Relaxed structures: Fm-3m ThN(111) on Im-3m W(100)

7 cells of ThN(111) on 8 of W(100), with [1-21] along [001]; the film is strained by +0.0% and −1.1% in the plane and +0.5% along its normal. The learned potential PET-MAD placed the film on the substrate, for up to three pairs of terminations. DFT then relaxed up to 6 Å on each side of the interface, with the rest of the substrate held and the rest of the film rigid, and the same atoms of each slab alone.

The interface (28 N, 28 Th and 64 W atoms), relaxed in r2SCAN+rVV10:
120
Lattice="-6.3177 0 0 -3.1589 -12.6354 0 0 0 38.4" pbc="T T F"
W -7.891 -11.056 7.692
W -4.732 -11.056 7.692
W -7.891 -7.898 7.692
W -4.732 -7.898 7.692
W -4.732 -4.739 7.692
W -1.573 -4.739 7.692
W -4.732 -1.58 7.692
W -1.573 -1.58 7.692
W -6.315 -9.476 9.088
W -3.156 -9.476 9.088
W -6.315 -6.317 9.088
W -3.156 -6.317 9.088
W -6.315 -3.158 9.088
W -3.156 -3.158 9.088
W -6.315 0.001 9.088
W -3.156 0.001 9.088
W -7.897 -11.056 10.738
W -4.738 -11.056 10.738
W -7.897 -7.897 10.738
W -4.738 -7.897 10.738
W -4.738 -4.738 10.738
W -1.579 -4.738 10.738
W -4.738 -1.579 10.738
W -1.579 -1.579 10.738
W -6.318 -9.477 12.282
W -3.159 -9.477 12.282
W -6.318 -6.318 12.282
W -3.159 -6.318 12.282
W -6.318 -3.159 12.282
W -3.159 -3.159 12.282
W -3.159 0 12.282
W 0 0 12.282
W -7.894 -11.057 13.883
W -4.735 -11.057 13.883
W -7.897 -7.898 13.882
W -4.738 -7.899 13.881
W -4.739 -4.739 13.88
W -1.579 -4.739 13.88
W -4.737 -1.58 13.881
W -1.577 -1.579 13.881
W -6.315 -9.478 15.431
W -3.162 -9.477 15.435
W -6.319 -6.32 15.426
W -3.162 -6.32 15.428
W -6.32 -3.159 15.429
W -3.158 -3.159 15.426
W -3.155 0.001 15.432
W -0.002 0 15.433
W -4.732 -11.06 17.042
W -4.74 -7.914 17.043
W -4.743 -4.761 17.049
W -1.584 -4.719 17.045
W -1.577 -1.571 17.038
W -7.89 -11.054 17.073
W -7.894 -7.879 17.066
W -4.734 -1.595 17.066
W -6.314 -9.474 18.516
W -3.148 -9.453 18.526
W -6.33 -6.305 18.515
W -3.162 -6.304 18.524
W -6.317 -3.184 18.525
W -3.171 -3.179 18.511
W -6.303 -0.018 18.519
W -3.154 -0.013 18.515
Th -7.935 -11.014 20.822
Th -7.942 -7.531 20.846
Th -4.786 -1.855 20.833
Th -4.778 -5.406 20.877
Th -1.616 -3.95 20.901
Th -4.762 -9.09 20.991
Th -1.607 -0.223 20.992
N -5.716 -10.987 22.413
N -5.726 -7.315 22.436
N -2.562 -2.033 22.42
N -2.6 -9.249 22.47
N -2.574 -5.654 22.459
N -5.736 -3.716 22.471
N -5.766 -0.134 22.466
Th -3.65 -11.002 23.915
Th -6.804 -9.207 23.887
Th -3.648 -7.381 23.9
Th -6.803 -5.6 23.886
Th -3.64 -3.766 23.883
Th -6.809 -1.981 23.903
Th -3.641 -0.17 23.884
N -7.846 -10.999 25.442
N -7.854 -7.397 25.446
N -4.696 -1.972 25.442
N -4.72 -9.185 25.468
N -4.707 -5.573 25.45
N -1.548 -3.796 25.455
N -1.562 -0.179 25.471
Th -5.758 -11.002 26.923
Th -2.599 -9.197 26.923
Th -5.758 -7.392 26.923
Th -2.599 -5.587 26.923
Th -5.758 -3.782 26.923
Th -2.599 -1.977 26.923
Th -5.758 -0.172 26.923
N -3.654 -10.998 28.181
N -6.813 -9.193 28.181
N -3.654 -7.388 28.181
N -6.813 -5.583 28.181
N -3.654 -3.777 28.181
N -0.495 -1.972 28.181
N -3.654 -0.167 28.181
Th -7.851 -11.003 30.055
Th -4.692 -9.198 30.055
Th -7.851 -7.393 30.055
Th -4.692 -5.588 30.055
Th -1.533 -3.783 30.055
Th -4.692 -1.978 30.055
Th -1.533 -0.173 30.055
N -5.757 -11.001 30.837
N -2.599 -9.196 30.837
N -5.757 -7.391 30.837
N -2.599 -5.586 30.837
N -5.757 -3.781 30.837
N -2.599 -1.976 30.837
N -5.757 -0.171 30.837

The strained slab of Fm-3m ThN(111) alone (28 N and 28 Th atoms), relaxed in r2SCAN+rVV10:
56
Lattice="-6.3177 0 0 -3.1589 -12.6354 0 0 0 23.04" pbc="T T F"
Th -7.822 -10.996 6.583
Th -4.663 -9.19 6.583
Th -7.822 -7.385 6.583
Th -4.664 -5.58 6.583
Th -1.505 -3.775 6.583
Th -4.663 -1.97 6.583
Th -1.505 -0.165 6.583
N -5.697 -10.998 7.975
N -2.538 -9.193 7.975
N -5.697 -7.388 7.975
N -2.538 -5.583 7.975
N -5.697 -3.778 7.975
N -2.538 -1.973 7.975
N -5.697 -0.168 7.975
Th -3.599 -10.999 9.475
Th -6.758 -9.194 9.475
Th -3.599 -7.389 9.475
Th -6.758 -5.584 9.475
Th -3.599 -3.779 9.475
Th -6.758 -1.974 9.475
Th -3.599 -0.169 9.475
N -7.81 -10.998 11.02
N -4.651 -9.193 11.02
N -7.81 -7.388 11.02
N -4.651 -5.583 11.021
N -1.492 -3.778 11.02
N -4.651 -1.973 11.02
N -1.492 -0.168 11.021
Th -5.708 -11 12.489
Th -2.549 -9.194 12.489
Th -5.708 -7.389 12.489
Th -2.549 -5.584 12.489
Th -5.708 -3.779 12.489
Th -2.549 -1.974 12.489
Th -5.708 -0.169 12.489
N -3.604 -10.995 13.747
N -6.763 -9.19 13.747
N -3.604 -7.385 13.747
N -6.763 -5.58 13.747
N -3.604 -3.775 13.747
N -6.763 -1.97 13.747
N -3.604 -0.165 13.747
Th -7.801 -11.001 15.62
Th -4.643 -9.196 15.62
Th -7.801 -7.391 15.62
Th -4.643 -5.586 15.62
Th -1.484 -3.78 15.62
Th -4.643 -1.975 15.62
Th -1.484 -0.17 15.62
N -5.708 -10.999 16.402
N -2.549 -9.194 16.402
N -5.708 -7.389 16.402
N -2.549 -5.584 16.402
N -5.708 -3.779 16.402
N -2.549 -1.974 16.402
N -5.708 -0.169 16.402

The interface (28 N, 28 Th and 64 W atoms), relaxed in r2SCAN+rVV10:
120
Lattice="-6.3177 0 0 -3.1589 -12.6354 0 0 0 35.84" pbc="T T F"
W -7.891 -11.056 6.628
W -4.732 -11.056 6.628
W -7.891 -7.898 6.628
W -4.732 -7.898 6.628
W -4.732 -4.739 6.628
W -1.573 -4.739 6.628
W -4.732 -1.58 6.628
W -1.573 -1.58 6.628
W -6.315 -9.476 8.023
W -3.156 -9.476 8.023
W -6.315 -6.317 8.023
W -3.156 -6.317 8.023
W -6.315 -3.158 8.023
W -3.156 -3.158 8.023
W -6.315 0.001 8.023
W -3.156 0.001 8.023
W -7.897 -11.056 9.673
W -4.738 -11.056 9.673
W -7.897 -7.897 9.673
W -4.738 -7.897 9.673
W -4.738 -4.738 9.673
W -1.579 -4.738 9.673
W -4.738 -1.579 9.673
W -1.579 -1.579 9.673
W -6.318 -9.477 11.217
W -3.159 -9.477 11.217
W -6.318 -6.318 11.217
W -3.159 -6.318 11.217
W -6.318 -3.159 11.217
W -3.159 -3.159 11.217
W -3.159 0 11.217
W 0 0 11.217
W -7.896 -11.059 12.809
W -4.738 -11.058 12.816
W -7.899 -7.898 12.808
W -4.74 -7.895 12.809
W -4.738 -4.735 12.809
W -1.58 -4.735 12.816
W -4.735 -1.58 12.816
W -1.577 -1.578 12.825
W -3.161 -9.472 14.35
W -6.314 -9.475 14.36
W -6.32 -6.319 14.35
W -3.155 -6.317 14.36
W -6.324 -3.153 14.351
W -3.15 -3.152 14.384
W -3.151 -0.005 14.384
W -0.006 -0.004 14.351
W -7.907 -11.04 15.93
W -4.748 -4.749 15.931
W -4.713 -11.057 15.983
W -7.896 -7.886 15.965
W -4.737 -7.904 15.962
W -1.555 -4.735 15.985
W -4.739 -1.579 15.968
W -1.549 -1.578 16.041
W -9.395 -12.562 17.485
W -6.347 -9.77 17.524
W -3.131 -9.29 17.503
W -6.285 -6.498 17.504
W -3.195 -6.024 17.525
W -6.239 -3.231 17.485
W -3.229 -3.014 17.63
W -3.231 -0.128 17.63
N -6.512 -10.866 19.129
N -3.355 -4.936 19.134
N -3.416 -1.577 19.119
N -3.312 -12.438 19.393
N -3.255 -8.831 19.37
N -6.413 -6.963 19.367
N -6.469 -3.356 19.395
Th -4.418 -10.621 20.442
Th -7.576 -5.171 20.443
Th -7.503 -8.836 20.466
Th -4.344 -6.959 20.469
Th -1.283 -1.579 20.462
Th -7.559 -12.446 20.593
Th -4.399 -3.348 20.592
N -5.401 -8.774 21.917
N -2.239 -7.019 21.916
N -5.399 -12.406 21.988
N -8.629 -10.6 21.954
N -5.47 -5.19 21.953
N -2.239 -3.387 21.988
N -5.545 -1.578 22.014
Th -3.353 -12.403 23.528
Th -6.493 -10.601 23.525
Th -3.33 -8.795 23.501
Th -6.488 -7 23.501
Th -3.336 -5.195 23.524
Th -6.512 -3.392 23.528
Th -3.338 -1.58 23.547
N -7.55 -12.409 25.002
N -4.391 -10.604 25.002
N -7.55 -8.799 25.002
N -4.391 -6.994 25.002
N -7.55 -5.189 25.002
N -4.391 -3.384 25.002
N -1.232 -1.579 25.002
Th -5.447 -12.41 26.496
Th -8.606 -10.605 26.496
Th -5.447 -8.8 26.496
Th -2.288 -6.995 26.496
Th -5.447 -5.19 26.496
Th -2.288 -3.385 26.496
Th -5.447 -1.58 26.496
N -3.343 -12.409 27.978
N -6.502 -10.604 27.978
N -3.343 -8.799 27.978
N -6.502 -6.994 27.978
N -3.343 -5.189 27.978
N -6.502 -3.384 27.978
N -3.343 -1.579 27.978
Th -7.546 -12.412 29.358
Th -4.387 -10.607 29.358
Th -7.546 -8.802 29.358
Th -4.387 -6.996 29.358
Th -7.546 -5.191 29.358
Th -4.387 -3.386 29.358
Th -1.228 -1.581 29.358

The strained slab of Fm-3m ThN(111) alone (28 N and 28 Th atoms), relaxed in r2SCAN+rVV10:
56
Lattice="-6.3177 0 0 -3.1589 -12.6354 0 0 0 23.04" pbc="T T F"
N -3.275 -12.399 6.609
N -6.434 -10.594 6.609
N -3.275 -8.789 6.609
N -6.434 -6.984 6.609
N -3.275 -5.179 6.61
N -6.434 -3.374 6.609
N -3.275 -1.569 6.609
Th -7.499 -12.399 7.34
Th -4.34 -10.594 7.34
Th -7.499 -8.789 7.34
Th -4.34 -6.984 7.34
Th -7.499 -5.178 7.34
Th -4.34 -3.373 7.34
Th -1.181 -1.568 7.34
N -5.364 -12.4 9.243
N -8.523 -10.595 9.243
N -5.364 -8.79 9.243
N -2.205 -6.985 9.243
N -5.364 -5.18 9.243
N -2.205 -3.375 9.243
N -5.364 -1.57 9.243
Th -3.266 -12.4 10.546
Th -6.424 -10.595 10.546
Th -3.266 -8.79 10.546
Th -6.424 -6.985 10.546
Th -3.266 -5.18 10.546
Th -6.424 -3.375 10.546
Th -3.266 -1.569 10.546
N -7.478 -12.4 12.042
N -4.32 -10.595 12.042
N -7.478 -8.79 12.042
N -4.32 -6.985 12.042
N -7.478 -5.18 12.042
N -4.32 -3.375 12.042
N -1.161 -1.57 12.042
Th -5.376 -12.401 13.535
Th -8.534 -10.596 13.535
Th -5.376 -8.791 13.535
Th -2.217 -6.986 13.535
Th -5.376 -5.181 13.535
Th -2.217 -3.376 13.535
Th -5.376 -1.571 13.535
N -3.271 -12.4 15.018
N -6.43 -10.595 15.018
N -3.271 -8.79 15.018
N -6.43 -6.985 15.018
N -3.271 -5.18 15.018
N -6.43 -3.375 15.018
N -3.271 -1.569 15.018
Th -7.474 -12.403 16.398
Th -4.315 -10.597 16.398
Th -7.474 -8.793 16.398
Th -4.315 -6.987 16.398
Th -7.474 -5.182 16.398
Th -4.315 -3.377 16.398
Th -1.157 -1.572 16.398
